Relaxed point defects in MoGe2 (Pnma)

Each is one defect in a periodic cell, named by the atoms that it adds and removes. Nearby atoms may have rearranged, and its site needn't be the most stable one. Unless it was free, the lattice is the bulk crystal's, which may come from another functional.

Ag in place of one Mo atom (AgGe32Mo15), relaxed in PBEsol:
48
Lattice="-6.3191 -6.8715 0 6.3191 -6.8715 0 6.3191 0 8.5482" pbc="T T T"
Ge 4.009 -9.455 0.368
Ge -2.31 -9.435 0.368
Ge -2.277 -6.01 0.381
Ge 4.038 -6.01 0.364
Ge -0.448 -11.091 1.123
Ge 5.871 -7.799 1.123
Ge -0.376 -7.723 1.139
Ge -0.375 -4.296 1.139
Ag 1.472 -12.882 1.445
Mo 1.587 -9.42 1.459
Mo 1.603 -6.01 1.45
Mo 1.587 -2.599 1.459
Mo -1.562 -9.446 2.833
Mo 4.757 -9.445 2.833
Mo 4.745 -6.01 2.823
Mo -1.517 -6.01 2.851
Ge 2.777 -7.727 3.145
Ge 2.776 -4.292 3.145
Ge 2.811 -11.155 3.169
Ge 2.811 -0.864 3.17
Ge 0.869 -9.452 3.919
Ge 0.878 -6.01 3.908
Ge 0.869 -2.567 3.919
Ge 7.167 -6.01 3.954
Ge 5.486 -11.157 4.644
Ge -0.833 -7.734 4.643
Ge 5.463 -7.723 4.639
Ge 5.463 -4.297 4.639
Ge 3.577 -12.881 5.4
Ge 3.56 -9.455 5.417
Ge 3.559 -6.01 5.4
Ge 3.56 -2.564 5.417
Mo 1.597 -7.731 5.739
Mo 7.909 -7.715 5.73
Mo 1.597 -4.288 5.739
Mo 7.908 -4.304 5.73
Mo 4.758 -11.157 7.108
Mo 4.72 -7.71 7.101
Mo 4.719 -4.309 7.101
Mo 4.758 -0.863 7.108
Ge 0.343 -6.01 7.213
Ge 6.71 -9.408 7.414
Ge 6.715 -6.01 7.43
Ge 6.71 -2.611 7.414
Ge 2.297 -7.75 8.183
Ge 8.638 -7.721 8.183
Ge 2.297 -4.27 8.183
Ge 8.638 -4.298 8.183

Ag in place of one Ge atom (AgGe31Mo16), relaxed in PBEsol:
48
Lattice="-6.3191 -6.8715 0 6.3191 -6.8715 0 6.3191 0 8.5482" pbc="T T T"
Ge -2.264 -6.01 0.331
Ge -2.325 -9.483 0.359
Ge 3.994 -9.408 0.358
Ge 4.014 -6.01 0.364
Ge -0.392 -11.166 1.133
Ge -0.395 -7.735 1.119
Ge 5.928 -7.724 1.133
Ge -0.395 -4.284 1.12
Mo 1.587 -12.881 1.478
Mo 1.588 -9.444 1.476
Mo 1.611 -6.01 1.516
Mo 1.588 -2.576 1.476
Mo -1.562 -9.453 2.806
Mo 4.757 -9.438 2.806
Mo -1.574 -6.01 2.809
Mo 4.765 -6.01 2.824
Ge 2.771 -11.157 3.145
Ge 2.771 -0.862 3.145
Ge 2.78 -7.727 3.158
Ge 2.78 -4.292 3.157
Ge 0.861 -9.427 3.915
Ge 0.862 -6.01 3.937
Ge 0.861 -2.592 3.915
Ge 7.208 -6.01 3.953
Ge 5.467 -11.169 4.629
Ge -0.852 -7.721 4.629
Ge 5.494 -7.724 4.654
Ge 5.494 -4.295 4.654
Ge 3.546 -12.881 5.416
Ge 3.577 -9.44 5.379
Ge 3.573 -6.01 5.425
Ge 3.577 -2.579 5.379
Mo 7.955 -7.8 5.696
Mo 7.955 -4.22 5.696
Mo 1.58 -7.722 5.753
Mo 1.58 -4.297 5.753
Mo 4.739 -11.17 7.082
Mo 4.672 -7.79 7.081
Mo 4.672 -4.229 7.081
Mo 4.739 -0.849 7.082
Ge 6.72 -9.436 7.405
Ge 0.402 -6.01 7.431
Ag 6.712 -6.01 7.407
Ge 6.72 -2.583 7.405
Ge 2.304 -7.728 8.212
Ge 8.58 -7.696 8.176
Ge 2.304 -4.291 8.212
Ge 8.579 -4.324 8.176
